Relaxed structures: MgWRh6

In MgWRh6, one W atom in 4 was replaced by V or Mo. All runs used one cell of 32 atoms, in which the atoms and the lattice relaxed.

MgWRh6 (P4/mmm), relaxed in r2SCAN:
{"group": "P4/mmm", "cell": {"a": 5.438, "c": 3.817}, "sites": [["Mg", "1a", 0, 0, 0], ["Rh", "2f", 0, 0.5, 0], ["Rh", "4k", 0.2558, 0.2558, 0.5], ["W", "1c", 0.5, 0.5, 0]]}

MgWRh6 (P4/mmm), relaxed in PBEsol:
{"group": "P4/mmm", "cell": {"a": 5.414, "c": 3.799}, "sites": [["Mg", "1a", 0, 0, 0], ["Rh", "2f", 0, 0.5, 0], ["Rh", "4k", 0.2556, 0.2556, 0.5], ["W", "1c", 0.5, 0.5, 0]]}

MgWRh6 (P4/mmm), relaxed in HSE06:
{"group": "P4/mmm", "cell": {"a": 5.417, "c": 3.794}, "sites": [["Mg", "1a", 0, 0, 0], ["Rh", "2f", 0, 0.5, 0], ["Rh", "4k", 0.2564, 0.2564, 0.5], ["W", "1c", 0.5, 0.5, 0]]}

V substituting for W in MgWRh6 (P4/mmm), 1 in 4, relaxed in r2SCAN:
{"group": "I4/mmm", "cell": {"a": 7.682, "c": 15.219}, "sites": [["Mg", "4c", 0, 0.5, 0], ["Mg", "4d", 0, 0.5, 0.25], ["Rh", "8f", 0.25, 0.25, 0.25], ["Rh", "8h", 0.2493, 0.2493, 0], ["Rh", "16n", 0, 0.2432, 0.1241], ["Rh", "16n", 0, 0.2445, 0.3751], ["V", "2a", 0, 0, 0], ["W", "2b", 0, 0, 0.5], ["W", "4e", 0, 0, 0.2495]]}

V substituting for W in MgWRh6 (P4/mmm), 1 in 4, relaxed in PBEsol:
{"group": "I4/mmm", "cell": {"a": 7.646, "c": 15.156}, "sites": [["Mg", "4c", 0, 0.5, 0], ["Mg", "4d", 0, 0.5, 0.25], ["Rh", "8f", 0.25, 0.25, 0.25], ["Rh", "8h", 0.2491, 0.2491, 0], ["Rh", "16n", 0, 0.2434, 0.1241], ["Rh", "16n", 0, 0.2447, 0.3751], ["V", "2a", 0, 0, 0], ["W", "2b", 0, 0, 0.5], ["W", "4e", 0, 0, 0.2495]]}

V substituting for W in MgWRh6 (P4/mmm), 1 in 4, relaxed in HSE06:
{"group": "I4/mmm", "cell": {"a": 7.649, "c": 15.137}, "sites": [["Mg", "4c", 0, 0.5, 0], ["Mg", "4d", 0, 0.5, 0.25], ["Rh", "8f", 0.25, 0.25, 0.25], ["Rh", "8h", 0.2495, 0.2495, 0], ["Rh", "16n", 0, 0.2427, 0.1241], ["Rh", "16n", 0, 0.244, 0.3751], ["V", "2a", 0, 0, 0], ["W", "2b", 0, 0, 0.5], ["W", "4e", 0, 0, 0.2494]]}

Mo substituting for W in MgWRh6 (P4/mmm), 1 in 4, relaxed in r2SCAN:
{"group": "I4/mmm", "cell": {"a": 7.689, "c": 15.265}, "sites": [["Mg", "4c", 0, 0.5, 0], ["Mg", "4d", 0, 0.5, 0.25], ["Mo", "2a", 0, 0, 0], ["Rh", "8f", 0.25, 0.25, 0.25], ["Rh", "8h", 0.25, 0.25, 0], ["Rh", "16n", 0, 0.2442, 0.3751], ["Rh", "16n", 0, 0.2444, 0.1252], ["W", "2b", 0, 0, 0.5], ["W", "4e", 0, 0, 0.2502]]}

Mo substituting for W in MgWRh6 (P4/mmm), 1 in 4, relaxed in PBEsol:
{"group": "I4/mmm", "cell": {"a": 7.654, "c": 15.197}, "sites": [["Mg", "4c", 0, 0.5, 0], ["Mg", "4d", 0, 0.5, 0.25], ["Mo", "2a", 0, 0, 0], ["Rh", "8f", 0.25, 0.25, 0.25], ["Rh", "8h", 0.2499, 0.2499, 0], ["Rh", "16n", 0, 0.2445, 0.3751], ["Rh", "16n", 0, 0.2445, 0.1251], ["W", "2b", 0, 0, 0.5], ["W", "4e", 0, 0, 0.2502]]}

Mo substituting for W in MgWRh6 (P4/mmm), 1 in 4, relaxed in HSE06:
{"group": "I4/mmm", "cell": {"a": 7.656, "c": 15.18}, "sites": [["Mg", "4c", 0, 0.5, 0], ["Mg", "4d", 0, 0.5, 0.25], ["Mo", "2a", 0, 0, 0], ["Rh", "8f", 0.25, 0.25, 0.25], ["Rh", "8h", 0.2498, 0.2498, 0], ["Rh", "16n", 0, 0.2437, 0.3751], ["Rh", "16n", 0, 0.2438, 0.1251], ["W", "2b", 0, 0, 0.5], ["W", "4e", 0, 0, 0.2504]]}
